Relaxed point defects in Sn4B2O11 (P2)

Each is one defect in a periodic cell, named by the atoms that it adds and removes. Nearby atoms may have rearranged, and its site needn't be the most stable one. Unless it was free, the lattice is the bulk crystal's, which may come from another functional.

One interstitial Sn atom (B12O66Sn25, charge +4), loosely relaxed in r2SCAN:
103
Lattice="-6.2616 0 -9.0972 7.1319 0 -8.9488 6.6967 -9.6648 0.0742" pbc="T T T"
Sn 5.851 -8.018 -16.42
Sn 2.49 -3.223 -16.37
O 3.832 -4.772 -16.314
O 1.246 -1.578 -16.324
O 5.783 -9.614 -15.063
O 5.81 -6.38 -15.073
O 2.673 -6.576 -14.26
O 2.742 -3.052 -14.214
O 2.691 -0.192 -14.236
Sn 4.165 -1.596 -13.966
B 6.119 -9.441 -13.708
B 6.136 -6.175 -13.707
O 0.557 -2.407 -13.57
O 7.356 -8.812 -13.513
O 7.334 -5.497 -13.482
B 1.837 -6.181 -13.315
B 8.513 -9.422 -13.176
B 1.741 -2.951 -13.238
O 5.308 -6.579 -12.761
O 5.288 -2.995 -12.818
O -1.376 -0.204 -12.828
O 2.155 -6.388 -11.95
O 8.879 -9.654 -11.871
O 8.85 -6.4 -11.885
O 2.139 -3.154 -11.939
Sn -1.28 -3.232 -10.856
Sn 5.435 -9.626 -10.786
Sn 5.459 -6.41 -10.776
O 6.778 -8.034 -10.684
O 0.07 -4.812 -10.721
O 4.148 -4.781 -10.694
O 6.773 -4.751 -10.742
Sn 5.447 -3.19 -10.681
O 0.049 -1.601 -10.665
O 4.124 -1.586 -10.728
O 6.774 -1.58 -10.724
Sn 12.144 -9.644 -10.592
O 10.839 -8.067 -10.57
Sn 2.125 -8.019 -10.613
O 4.153 -8.017 -10.616
Sn 2.101 -4.826 -10.554
O -2.53 -1.59 -10.636
Sn 8.804 -7.997 -10.488
Sn 8.822 -4.812 -10.531
Sn 2.074 -1.587 -10.486
O -4.594 -0.008 -9.448
O 2.062 -6.448 -9.318
O 2.101 -3.221 -9.314
O 8.785 -3.168 -9.29
O 8.767 -9.615 -9.244
O 8.74 -6.391 -9.23
O -1.223 -6.45 -8.756
O -1.284 -3.236 -8.757
O 5.443 -9.593 -8.687
O 5.503 -6.387 -8.69
O 12.196 -9.658 -8.553
O 5.515 -3.179 -8.638
Sn -1.115 -1.58 -7.689
Sn -1.26 -4.845 -7.53
Sn 2.047 -9.597 -7.36
Sn 5.428 -7.981 -7.439
O 3.403 -4.852 -7.447
Sn 5.422 -4.804 -7.402
O 0.837 -1.603 -7.351
O 3.411 -1.586 -7.433
Sn 5.426 -1.582 -7.365
O 3.395 -8.061 -7.34
O 0.763 -8.034 -7.329
O 10.089 -8.017 -7.317
O 0.762 -4.772 -7.314
Sn 8.831 -9.632 -7.167
O 7.45 -8.053 -7.227
Sn 2.082 -6.41 -7.228
O 7.468 -4.782 -7.191
Sn 2.164 -3.219 -7.236
O -3.221 -1.575 -7.155
Sn 8.779 -6.427 -7.147
O -1.335 -3.013 -6.095
O -1.349 -0.048 -6.101
O 5.374 -6.395 -6.045
O 5.288 -3.186 -6.045
O 2.441 -3.457 -5.272
O 2.263 -0.18 -5.267
O 2.201 -6.644 -5.249
B -0.804 -2.958 -4.792
B 5.764 -9.424 -4.724
B 5.706 -6.196 -4.676
B 5.586 -3.034 -4.68
O 6.9 -5.51 -4.454
O 0.404 -2.475 -4.537
O 6.916 -8.812 -4.426
B 1.395 -6.19 -4.303
B 1.642 -3.075 -4.306
B 8.164 -9.434 -4.232
O -1.842 -0.241 -3.873
O 4.907 -6.668 -3.734
O 4.786 -3.439 -3.723
O 8.495 -9.613 -2.879
O 1.916 -3.206 -2.938
O 6.338 -8.077 -1.66
Sn 5.02 -6.44 -1.75
O 3.714 -4.857 -1.551
Sn 1.702 -1.584 -1.646

One interstitial Sn atom (B12O66Sn25, charge +2), loosely relaxed in r2SCAN:
103
Lattice="-6.2616 0 -9.0972 7.1319 0 -8.9488 6.6967 -9.6648 0.0742" pbc="T T T"
Sn 5.861 -8 -16.395
O 3.837 -4.786 -16.371
O 1.218 -1.577 -16.352
Sn 2.501 -3.214 -16.332
O 5.786 -9.601 -15.028
O 5.815 -6.371 -15.041
O 2.686 -6.569 -14.281
O 2.526 -3.357 -14.295
O 2.526 -0.013 -14.325
B 6.047 -9.386 -13.66
B 6.15 -6.17 -13.677
O 7.357 -5.51 -13.464
O 0.508 -2.345 -13.488
Sn 4.011 -1.51 -13.539
O 7.226 -8.671 -13.411
B 1.86 -6.167 -13.331
B 1.671 -3.039 -13.304
B 8.418 -9.297 -13.234
O -1.442 -0.176 -12.787
O 5.325 -6.573 -12.726
O 5.498 -3.403 -12.712
O 2.19 -6.371 -11.966
O 2.135 -3.172 -11.977
O 8.869 -9.593 -11.935
O 8.889 -6.39 -11.885
Sn -1.258 -3.203 -10.814
O 4.159 -1.576 -10.807
Sn 5.447 -9.633 -10.729
Sn 5.47 -6.416 -10.74
O 0.088 -4.788 -10.71
Sn 5.508 -3.214 -10.684
O 0.07 -1.582 -10.703
O 6.791 -1.576 -10.669
Sn 12.206 -9.613 -10.562
Sn 2.143 -8.001 -10.616
O 4.166 -8.023 -10.6
O 6.788 -8.037 -10.624
Sn 2.126 -4.809 -10.568
O 4.168 -4.787 -10.633
O 6.807 -4.812 -10.607
O -2.534 -1.586 -10.643
Sn 2.087 -1.583 -10.551
Sn 8.828 -8.003 -10.499
O 10.867 -8.044 -10.536
Sn 8.841 -4.802 -10.51
O 2.092 -9.648 -9.385
O 8.82 -9.635 -9.277
O 2.098 -6.424 -9.332
O 2.123 -3.192 -9.337
O 8.795 -3.164 -9.281
O 8.8 -6.409 -9.249
O -1.222 -6.419 -8.724
O 5.469 -6.411 -8.66
O -1.25 -3.191 -8.725
O 5.448 -9.636 -8.635
O 5.479 -3.166 -8.634
O 12.179 -9.646 -8.53
Sn -1.252 -4.803 -7.487
Sn -1.206 -1.584 -7.509
Sn 2.061 -9.612 -7.358
O 0.767 -8.016 -7.355
O 3.401 -8.047 -7.368
Sn 5.439 -8.004 -7.409
O 3.41 -4.825 -7.42
Sn 5.429 -4.801 -7.403
O 0.807 -1.583 -7.358
O 3.411 -1.585 -7.421
O 7.48 -8.037 -7.286
O 10.101 -8.024 -7.31
O 0.788 -4.791 -7.344
O 7.464 -4.808 -7.292
Sn 5.431 -1.578 -7.342
Sn 8.82 -9.635 -7.185
Sn 2.105 -6.409 -7.246
Sn 8.799 -6.415 -7.169
Sn 2.134 -3.203 -7.247
O -3.281 -1.573 -7.236
O -1.265 -3.17 -6.081
O 5.404 -9.591 -5.974
O 5.384 -6.386 -6.024
O 5.302 -3.185 -6.019
O 2.233 -6.611 -5.255
O 2.376 -3.416 -5.269
O 2.318 -0.178 -5.277
B -0.796 -3.049 -4.751
B 5.848 -9.284 -4.671
B 5.716 -6.17 -4.66
B 5.565 -2.999 -4.646
O 0.364 -2.344 -4.576
O 7.048 -8.668 -4.498
O 6.919 -5.498 -4.45
B 8.225 -9.386 -4.254
B 1.426 -6.179 -4.301
B 1.567 -2.999 -4.318
O 5.027 -9.637 -3.662
O 4.91 -6.599 -3.705
O 4.76 -3.419 -3.694
O 8.488 -9.6 -2.886
O 1.83 -3.188 -2.946
Sn 5.036 -6.408 -1.714
O 6.368 -8.015 -1.604
Sn 1.707 -1.577 -1.628
O 3.728 -4.826 -1.542

One interstitial Sn atom (B12O66Sn25, charge +3, atomic moments summing to 0.9 μB), loosely relaxed in r2SCAN:
103
Lattice="-6.2616 0 -9.0972 7.1319 0 -8.9488 6.6967 -9.6648 0.0742" pbc="T T T"
Sn 5.859 -8.017 -16.42
Sn 2.5 -3.227 -16.359
O 3.834 -4.788 -16.343
O 1.235 -1.587 -16.349
O 5.785 -9.615 -15.055
O 5.821 -6.386 -15.065
O 2.68 -6.576 -14.274
O 2.628 -3.187 -14.256
O 2.577 -0.121 -14.282
B 6.07 -9.412 -13.691
B 6.142 -6.177 -13.7
Sn 4.038 -1.588 -13.721
O 7.272 -8.727 -13.461
O 7.341 -5.496 -13.477
O 0.506 -2.387 -13.529
B 1.85 -6.177 -13.326
B 1.678 -3.008 -13.271
B 8.443 -9.357 -13.204
O 5.315 -6.577 -12.751
O 5.379 -3.206 -12.781
O -1.421 -0.191 -12.815
O 2.167 -6.386 -11.962
O 2.121 -3.172 -11.966
O 8.857 -9.621 -11.906
O 8.862 -6.399 -11.891
Sn 5.439 -9.641 -10.761
Sn 5.462 -6.42 -10.764
Sn -1.271 -3.22 -10.84
O 4.132 -1.589 -10.832
O 6.778 -8.043 -10.653
O 0.077 -4.805 -10.719
O 4.156 -4.793 -10.675
O 6.788 -4.785 -10.688
Sn 5.47 -3.21 -10.692
O -2.538 -1.595 -10.653
O 0.059 -1.598 -10.702
O 6.778 -1.587 -10.697
Sn 12.169 -9.633 -10.594
O 10.85 -8.058 -10.565
Sn 2.134 -8.018 -10.617
O 4.159 -8.029 -10.615
Sn 2.113 -4.825 -10.563
Sn 8.813 -8.003 -10.495
Sn 8.832 -4.815 -10.526
Sn 2.076 -1.59 -10.53
O -4.59 -0.006 -9.454
O 8.802 -9.634 -9.268
O 2.08 -6.444 -9.329
O 2.12 -3.21 -9.333
O 8.797 -3.171 -9.291
O 8.767 -6.403 -9.244
O 5.436 -9.631 -8.664
O -1.22 -6.438 -8.747
O 5.488 -6.407 -8.683
O -1.275 -3.213 -8.746
O 12.178 -9.661 -8.556
O 5.49 -3.179 -8.644
Sn -1.163 -1.59 -7.581
Sn -1.251 -4.827 -7.509
Sn 2.058 -9.612 -7.359
O 3.4 -8.062 -7.353
Sn 5.438 -8 -7.431
O 3.407 -4.849 -7.441
Sn 5.425 -4.812 -7.412
O 0.826 -1.599 -7.364
O 3.412 -1.592 -7.433
Sn 5.43 -1.584 -7.364
O 0.767 -8.037 -7.346
O 7.472 -8.049 -7.271
O 10.1 -8.026 -7.32
O 0.783 -4.793 -7.347
Sn 8.829 -9.638 -7.183
Sn 2.095 -6.42 -7.242
Sn 8.792 -6.43 -7.163
O 7.467 -4.798 -7.239
Sn 2.152 -3.219 -7.249
O -3.243 -1.585 -7.122
O -1.267 -3.146 -6.109
O 5.399 -9.636 -6.018
O 5.389 -6.395 -6.04
O 5.282 -3.194 -6.042
O 2.206 -6.637 -5.257
O 2.412 -3.444 -5.278
O 2.293 -0.185 -5.277
B -0.793 -3.026 -4.791
B 5.817 -9.353 -4.712
B 5.719 -6.183 -4.675
B 5.551 -3.029 -4.67
O 0.387 -2.415 -4.565
O 6.99 -8.729 -4.471
O 6.916 -5.495 -4.459
B 1.403 -6.186 -4.307
B 1.606 -3.044 -4.32
B 8.197 -9.41 -4.25
O -1.735 -0.117 -3.812
O 4.921 -6.639 -3.725
O 4.753 -3.445 -3.714
O 8.488 -9.613 -2.887
O 1.87 -3.205 -2.948
Sn 5.029 -6.432 -1.738
O 6.353 -8.055 -1.637
O 3.722 -4.848 -1.551
Sn 1.701 -1.585 -1.643

O in place of one B atom (B11O67Sn24, charge +1, atomic moments summing to 1.7 μB), loosely relaxed in r2SCAN:
102
Lattice="-6.2616 0 -9.0972 7.1319 0 -8.9488 6.6967 -9.6648 0.0742" pbc="T T T"
O 3.839 -4.788 -16.471
Sn 5.867 -8.012 -16.346
Sn 2.539 -3.178 -16.282
O 1.213 -1.563 -16.338
O 5.773 -9.616 -15.002
O 5.782 -6.375 -15.033
O 2.732 -6.129 -14.272
O 2.699 -3.3 -14.296
O 2.729 -0.105 -14.264
B 6.128 -6.19 -13.67
B 6.128 -9.422 -13.642
O 7.35 -8.795 -13.457
O 7.336 -5.553 -13.455
O 0.645 -2.323 -13.525
B 1.801 -6.608 -13.265
B 1.872 -2.954 -13.328
B 8.567 -9.417 -13.244
O -1.404 -0.125 -12.761
O 5.302 -6.623 -12.73
O 5.294 -3.381 -12.736
O 2.208 -3.153 -11.964
O 8.897 -9.621 -11.88
O 2.286 -6.435 -11.89
O 8.886 -6.392 -11.885
Sn -1.238 -3.202 -10.825
Sn 5.462 -3.197 -10.75
Sn 5.458 -9.641 -10.695
Sn 5.445 -6.416 -10.743
O 0.088 -4.819 -10.739
O 6.783 -4.805 -10.655
O 0.079 -1.58 -10.692
O 4.167 -1.559 -10.659
O 6.762 -1.544 -10.702
O 10.857 -8.057 -10.593
O 6.776 -8.029 -10.622
Sn 2.135 -4.805 -10.624
O 4.169 -4.801 -10.578
O -2.535 -1.587 -10.636
Sn 2.115 -1.579 -10.573
Sn 12.154 -9.634 -10.527
Sn 2.125 -8.014 -10.549
O 4.172 -8.044 -10.52
Sn 8.809 -8.021 -10.527
Sn 8.82 -4.784 -10.526
O 2.045 -9.644 -9.322
O 2.049 -6.403 -9.309
O 8.803 -6.419 -9.28
O 2.099 -3.202 -9.341
O 8.751 -3.166 -9.275
O 8.81 -9.623 -9.245
O -1.239 -6.455 -8.72
O 5.498 -6.376 -8.663
O -1.209 -3.228 -8.75
O 5.482 -3.147 -8.658
O 5.501 -9.638 -8.575
O 12.15 -9.62 -8.506
Sn -1.259 -4.817 -7.484
O -3.275 -1.571 -7.451
Sn -1.251 -1.645 -7.505
O 3.411 -8.025 -7.379
Sn 5.437 -7.961 -7.429
O 3.408 -4.808 -7.386
Sn 5.429 -4.764 -7.417
O 0.768 -1.595 -7.37
O 3.397 -1.583 -7.382
O 0.774 -8.025 -7.316
O 0.771 -4.807 -7.329
O 7.469 -4.786 -7.272
Sn 5.432 -1.573 -7.342
Sn 2.103 -9.629 -7.237
Sn 8.776 -9.645 -7.15
O 7.477 -7.997 -7.25
O 10.08 -8.018 -7.184
Sn 2.102 -6.406 -7.236
Sn 8.797 -6.388 -7.218
Sn 2.104 -3.202 -7.249
O -1.356 -3.192 -6.111
O 5.415 -9.561 -5.979
O 5.371 -6.368 -6.039
O 5.372 -3.174 -6.015
O 2.243 -6.591 -5.251
O 2.258 -3.381 -5.264
O 2.102 -0.286 -5.25
B 5.686 -6.218 -4.677
B -1.003 -2.999 -4.744
O 5.241 -9.121 -4.628
B 5.704 -2.971 -4.649
O 0.202 -2.373 -4.538
O 7.711 -7.978 -4.391
O 6.938 -5.691 -4.375
B 1.419 -6.194 -4.299
B 1.426 -2.969 -4.322
B 8.345 -9.177 -4.196
O -1.858 -0.411 -3.927
O 4.836 -6.531 -3.712
O 4.87 -3.372 -3.708
O 1.768 -3.155 -2.949
O 8.448 -9.585 -2.844
O 6.32 -8.05 -1.692
Sn 5.012 -6.411 -1.711
O 3.718 -4.811 -1.575
Sn 1.689 -1.562 -1.601

O in place of one B atom (B11O67Sn24, charge -1), loosely relaxed in r2SCAN:
102
Lattice="-6.2616 0 -9.0972 7.1319 0 -8.9488 6.6967 -9.6648 0.0742" pbc="T T T"
O 3.845 -4.77 -16.501
Sn 5.86 -8.02 -16.416
O 1.204 -1.567 -16.365
Sn 2.539 -3.178 -16.282
O 5.78 -9.609 -15.029
O 5.803 -6.388 -15.042
O 2.857 -6.21 -14.29
O 2.722 -3.248 -14.299
O 2.657 -0.123 -14.292
B 6.114 -9.404 -13.663
B 6.13 -6.196 -13.674
O 7.324 -8.76 -13.454
O 7.332 -5.535 -13.456
O 0.64 -2.33 -13.544
B 1.854 -6.539 -13.364
B 8.539 -9.4 -13.254
B 1.871 -2.945 -13.342
O -1.405 -0.126 -12.775
O 5.334 -6.633 -12.713
O 5.297 -3.431 -12.713
O 2.198 -3.146 -11.975
O 8.878 -9.602 -11.888
O 2.324 -6.381 -11.91
O 8.877 -6.381 -11.877
Sn -1.244 -3.19 -10.803
Sn 5.455 -9.629 -10.695
Sn 12.148 -9.634 -10.695
Sn 5.441 -6.415 -10.721
O 0.074 -4.798 -10.715
Sn 5.461 -3.192 -10.734
O -2.538 -1.578 -10.652
O 0.079 -1.57 -10.711
Sn 2.113 -7.988 -10.617
O 4.163 -8.039 -10.552
O 6.779 -8.024 -10.618
Sn 2.129 -4.803 -10.644
O 4.171 -4.796 -10.551
O 6.781 -4.807 -10.632
Sn 2.119 -1.574 -10.588
O 4.153 -1.578 -10.629
O 6.773 -1.576 -10.64
Sn 8.811 -8.011 -10.499
O 10.841 -8.037 -10.53
Sn 8.814 -4.792 -10.489
O 2.085 -3.201 -9.351
O 2.06 -9.614 -9.349
O 8.77 -9.635 -9.251
O 2.042 -6.399 -9.321
O 8.758 -3.161 -9.273
O 8.779 -6.415 -9.232
O -1.221 -6.419 -8.73
O -1.2 -3.184 -8.721
O 5.489 -9.623 -8.586
O 12.165 -9.629 -8.586
O 5.483 -6.407 -8.631
O 5.467 -3.181 -8.645
Sn -1.267 -4.798 -7.471
O -3.293 -1.57 -7.488
O 3.387 -8.019 -7.391
O 3.402 -4.807 -7.382
Sn 5.437 -4.789 -7.376
Sn -1.257 -1.596 -7.438
O 0.778 -1.594 -7.353
O 3.398 -1.581 -7.393
Sn 5.432 -1.567 -7.397
Sn 2.098 -9.632 -7.266
O 0.764 -8.024 -7.33
Sn 5.427 -7.985 -7.342
O 10.092 -8.038 -7.287
Sn 2.089 -6.405 -7.251
O 0.767 -4.793 -7.322
O 7.469 -4.771 -7.277
Sn 2.107 -3.196 -7.254
Sn 8.784 -9.636 -7.157
O 7.469 -8.016 -7.221
Sn 8.814 -6.385 -7.113
O -1.375 -3.188 -6.086
O 5.229 -9.614 -5.983
O 5.334 -6.377 -6.004
O 5.347 -3.156 -6.015
O 2.219 -6.59 -5.256
O 2.27 -3.371 -5.262
O 2.12 -0.254 -5.26
B -1.016 -3.012 -4.718
B 5.692 -2.97 -4.652
O 5.746 -9.447 -4.631
B 5.695 -6.225 -4.618
O 0.202 -2.415 -4.518
O 6.918 -5.68 -4.384
O 7.719 -7.945 -4.34
B 1.409 -6.184 -4.294
B 1.431 -2.991 -4.309
B 8.325 -9.146 -4.213
O -1.89 -0.403 -3.84
O 4.788 -6.56 -3.701
O 4.867 -3.355 -3.694
O 8.429 -9.603 -2.859
O 1.781 -3.171 -2.94
O 6.32 -8.032 -1.67
Sn 5.01 -6.41 -1.729
O 3.713 -4.8 -1.557
Sn 1.684 -1.555 -1.598

O in place of one B atom (B11O67Sn24, charge -3), loosely relaxed in r2SCAN:
102
Lattice="-6.2616 0 -9.0972 7.1319 0 -8.9488 6.6967 -9.6648 0.0742" pbc="T T T"
O 3.865 -4.788 -16.477
Sn 5.877 -8.012 -16.411
O 1.209 -1.596 -16.381
Sn 2.556 -3.194 -16.301
O 5.839 -9.616 -15.032
O 5.824 -6.381 -15.021
O 2.84 -6.335 -14.294
O 2.723 -3.308 -14.314
O 2.619 -0.239 -14.304
B 6.157 -9.403 -13.674
B 6.145 -6.176 -13.656
O 0.659 -2.356 -13.551
O 7.364 -8.764 -13.432
B 1.8 -6.594 -13.39
O 7.35 -5.51 -13.444
B 1.886 -2.978 -13.354
B 8.572 -9.436 -13.248
O -1.389 -0.116 -12.807
O 5.35 -6.59 -12.69
O 5.297 -3.325 -12.726
O 2.224 -3.169 -11.994
O 8.924 -9.626 -11.89
O 2.29 -6.421 -11.939
O 8.902 -6.375 -11.89
Sn -1.245 -3.187 -10.798
O 0.093 -1.587 -10.758
Sn 5.459 -9.631 -10.734
O 6.804 -8.022 -10.685
Sn 5.447 -6.444 -10.677
O 0.085 -4.782 -10.709
Sn 2.133 -4.831 -10.676
Sn 5.458 -3.208 -10.729
O -2.553 -1.583 -10.703
O 6.771 -1.606 -10.654
Sn 12.141 -9.627 -10.626
Sn 2.098 -8 -10.622
O 4.146 -8.047 -10.627
O 4.176 -4.822 -10.578
O 6.778 -4.823 -10.628
Sn 2.125 -1.598 -10.58
Sn 8.83 -8.018 -10.512
Sn 8.817 -4.798 -10.5
O 4.147 -1.624 -10.542
O 10.844 -7.992 -10.429
O 2.05 -9.629 -9.36
O 2.113 -3.247 -9.373
O 8.789 -9.643 -9.263
O 2.082 -6.408 -9.33
O 8.753 -3.172 -9.286
O 8.781 -6.412 -9.249
O 5.488 -9.612 -8.721
O -1.201 -6.398 -8.704
O -1.195 -3.168 -8.721
O 12.199 -9.643 -8.556
O 5.474 -6.5 -8.592
O 5.477 -3.227 -8.633
Sn -1.241 -4.775 -7.457
O 0.847 -1.661 -7.47
O -3.292 -1.595 -7.519
Sn -1.222 -1.536 -7.477
O 3.396 -8.056 -7.371
Sn 5.457 -4.854 -7.383
O 3.42 -4.833 -7.386
O 3.425 -1.581 -7.366
Sn 5.444 -1.602 -7.388
Sn 2.116 -9.658 -7.273
O 10.119 -8.071 -7.286
O 0.778 -8.041 -7.335
O 7.516 -7.991 -7.293
Sn 2.116 -6.436 -7.264
O 0.795 -4.816 -7.326
O 7.491 -4.796 -7.28
Sn 2.144 -3.221 -7.277
Sn 8.743 -9.653 -7.165
Sn 5.449 -8.109 -7.21
Sn 8.842 -6.41 -7.135
O -1.068 -0.072 -6.197
O -1.338 -3.18 -6.099
O 5.314 -6.387 -5.977
O 5.363 -3.193 -6.01
O 2.208 -6.603 -5.268
O 2.279 -3.393 -5.276
O 2.075 -0.24 -5.262
B -0.997 -2.962 -4.743
B 5.696 -2.97 -4.654
B 5.654 -6.133 -4.604
O 0.233 -2.391 -4.533
O 7.561 -7.981 -4.351
O 6.924 -5.676 -4.405
B 1.423 -6.177 -4.299
B 1.444 -2.999 -4.327
B 8.212 -9.159 -4.23
O 4.368 -8.581 -4.16
O -1.81 -0.092 -3.751
O 4.714 -6.157 -3.667
O 4.847 -3.277 -3.693
O 1.784 -3.192 -2.959
O 8.369 -9.606 -2.876
Sn 4.999 -6.386 -1.715
O 6.315 -7.973 -1.618
Sn 1.671 -1.566 -1.617
O 3.71 -4.772 -1.493

O in place of one B atom (B11O67Sn24, charge -2, atomic moments summing to 0.9 μB), loosely relaxed in r2SCAN:
102
Lattice="-6.2616 0 -9.0972 7.1319 0 -8.9488 6.6967 -9.6648 0.0742" pbc="T T T"
O 3.868 -4.781 -16.478
Sn 5.878 -8.007 -16.39
O 1.208 -1.594 -16.387
Sn 2.556 -3.191 -16.302
O 5.828 -9.618 -15.027
O 5.827 -6.373 -15.023
O 2.848 -6.343 -14.291
O 2.721 -3.299 -14.315
O 2.579 -0.226 -14.301
B 6.132 -9.402 -13.668
B 6.151 -6.171 -13.656
O 0.651 -2.357 -13.551
O 7.329 -8.745 -13.422
B 1.802 -6.574 -13.388
O 7.359 -5.512 -13.446
B 1.882 -2.975 -13.355
B 8.528 -9.429 -13.243
O -1.41 -0.132 -12.806
O 5.35 -6.585 -12.695
O 5.301 -3.313 -12.724
O 2.221 -3.162 -11.99
O 8.889 -9.62 -11.886
O 2.274 -6.413 -11.93
O 8.904 -6.381 -11.886
Sn -1.242 -3.19 -10.798
O 0.091 -1.589 -10.761
Sn 5.457 -9.631 -10.74
O 6.8 -8.019 -10.674
Sn 5.45 -6.436 -10.69
O 0.088 -4.788 -10.702
Sn 2.137 -4.824 -10.669
Sn 5.459 -3.203 -10.729
O -2.553 -1.588 -10.718
Sn 12.147 -9.627 -10.576
Sn 2.106 -7.994 -10.614
O 4.151 -8.043 -10.627
O 4.18 -4.814 -10.585
O 6.783 -4.815 -10.63
Sn 2.119 -1.593 -10.583
O 4.15 -1.602 -10.579
O 6.766 -1.591 -10.648
Sn 8.823 -8.016 -10.501
Sn 8.821 -4.793 -10.502
O 10.846 -8.007 -10.444
O 2.063 -9.63 -9.361
O 2.12 -3.236 -9.372
O 8.794 -9.645 -9.264
O 2.088 -6.403 -9.326
O 8.793 -6.406 -9.252
O 8.764 -3.165 -9.29
O 5.488 -9.622 -8.732
O -1.209 -6.401 -8.696
O -1.202 -3.165 -8.722
O 5.473 -6.479 -8.608
O 5.47 -3.213 -8.635
O 12.19 -9.644 -8.532
Sn -1.238 -4.769 -7.458
O 0.845 -1.651 -7.463
O -3.294 -1.587 -7.504
Sn -1.221 -1.533 -7.47
O 3.394 -8.055 -7.374
O 3.423 -4.829 -7.383
Sn 5.459 -4.846 -7.387
O 3.424 -1.581 -7.36
Sn 5.443 -1.603 -7.368
Sn 2.109 -9.654 -7.273
Sn 5.458 -8.094 -7.273
O 10.123 -8.066 -7.287
O 0.777 -8.037 -7.333
O 7.525 -7.986 -7.313
Sn 2.117 -6.432 -7.261
O 0.797 -4.813 -7.329
O 7.492 -4.791 -7.293
Sn 2.14 -3.216 -7.275
Sn 8.75 -9.649 -7.164
Sn 8.845 -6.403 -7.135
O -1.086 -0.034 -6.217
O -1.334 -3.174 -6.099
O 5.334 -6.391 -5.993
O 5.363 -3.202 -6.011
O 2.221 -6.607 -5.263
O 2.281 -3.384 -5.275
O 2.066 -0.213 -5.261
B -0.992 -2.955 -4.741
B 5.703 -2.998 -4.65
B 5.698 -6.167 -4.621
O 0.235 -2.375 -4.534
O 6.938 -5.632 -4.431
O 7.54 -7.959 -4.343
B 1.429 -6.182 -4.297
B 1.443 -2.989 -4.328
B 8.199 -9.138 -4.229
O 4.194 -8.771 -4.165
O 4.799 -6.391 -3.668
O 4.867 -3.35 -3.692
O -1.676 -0.02 -3.741
O 1.776 -3.185 -2.957
O 8.36 -9.593 -2.874
Sn 5.017 -6.393 -1.694
O 6.321 -7.993 -1.566
Sn 1.674 -1.561 -1.622
O 3.717 -4.787 -1.533

O in place of one Sn atom (B12O67Sn23, charge -2), loosely relaxed in r2SCAN:
102
Lattice="-6.2616 0 -9.0972 7.1319 0 -8.9488 6.6967 -9.6648 0.0742" pbc="T T T"
Sn 5.831 -8.008 -16.394
O 3.859 -4.747 -16.412
O 1.209 -1.524 -16.366
Sn 2.54 -3.124 -16.277
O 5.747 -9.584 -15.017
O 5.745 -6.348 -15.034
O 2.634 -6.594 -14.279
O 2.731 -3.358 -14.292
O 2.658 -0.176 -14.278
B 6.118 -9.392 -13.66
B 6.103 -6.163 -13.683
O 7.34 -8.771 -13.458
O 7.313 -5.525 -13.46
O 0.697 -2.338 -13.547
B 8.553 -9.418 -13.252
B 1.814 -6.185 -13.314
B 1.9 -2.993 -13.334
O -1.397 -0.113 -12.771
O 5.287 -6.575 -12.728
O 5.332 -3.364 -12.7
O 2.182 -6.4 -11.961
O 2.246 -3.207 -11.976
O 8.904 -9.597 -11.886
O 8.858 -6.372 -11.879
O 0.124 -1.632 -10.857
Sn -1.225 -3.199 -10.782
O -2.563 -1.64 -10.771
Sn -1.238 -0.014 -10.765
Sn 12.154 -9.633 -10.672
O 6.805 -8.03 -10.698
Sn 5.488 -6.464 -10.746
O 0.095 -4.801 -10.667
Sn 5.464 -3.213 -10.7
Sn 2.134 -8.028 -10.566
O 4.169 -8.02 -10.606
Sn 2.132 -4.81 -10.586
O 6.781 -4.827 -10.619
Sn 2.125 -1.587 -10.623
O 4.157 -1.605 -10.583
O 6.774 -1.594 -10.64
Sn 8.821 -8.001 -10.505
O 10.843 -8.027 -10.476
O 4.189 -4.864 -10.53
Sn 8.834 -4.783 -10.514
O 2.066 -9.662 -9.368
O 2.043 -6.408 -9.352
O 2.097 -3.189 -9.361
O 8.776 -9.643 -9.282
O 8.829 -6.378 -9.26
O 8.755 -3.177 -9.274
O -1.111 -0.135 -8.845
O -1.281 -6.389 -8.678
O -1.204 -3.172 -8.707
O 12.115 -9.618 -8.574
O 5.819 -6.436 -8.552
O 5.493 -3.206 -8.611
O 5.993 -7.577 -7.727
O 3.352 -8.018 -7.466
O 7.446 -7.846 -7.494
O 3.406 -4.799 -7.512
O -3.307 -1.567 -7.477
Sn -1.264 -1.47 -7.464
Sn -1.225 -4.744 -7.444
O 0.81 -1.633 -7.362
O 3.401 -1.571 -7.389
Sn 5.438 -1.545 -7.393
Sn 2.153 -9.572 -7.257
O 0.703 -8.01 -7.317
O 10.021 -8.024 -7.302
O 0.807 -4.826 -7.328
Sn 5.436 -4.775 -7.263
Sn 2.124 -3.212 -7.273
Sn 8.729 -9.662 -7.221
Sn 2.163 -6.458 -7.24
Sn 8.836 -6.319 -7.161
O 7.497 -4.735 -7.223
O -1.329 -3.158 -6.082
O 5.339 -3.062 -5.992
O -1.196 -0.127 -6.029
O 5.064 -5.993 -5.797
O 2.262 -3.38 -5.272
O 2.158 -0.069 -5.31
O 2.211 -6.581 -5.235
B 5.68 -9.437 -4.676
B -0.994 -2.958 -4.728
B 5.612 -6.017 -4.571
B 5.724 -2.939 -4.638
O 0.23 -2.336 -4.517
O 6.858 -8.708 -4.361
O 6.911 -5.483 -4.415
B 1.391 -6.178 -4.294
B 1.429 -2.992 -4.322
B 8.059 -9.351 -4.238
O -1.864 -0.116 -3.755
O 4.926 -3.385 -3.686
O 4.918 -6.576 -3.573
O 1.75 -3.196 -2.955
O 8.47 -9.594 -2.894
Sn 5.04 -6.417 -1.635
O 3.727 -4.8 -1.558
Sn 1.686 -1.572 -1.603
O 6.347 -8.038 -1.535
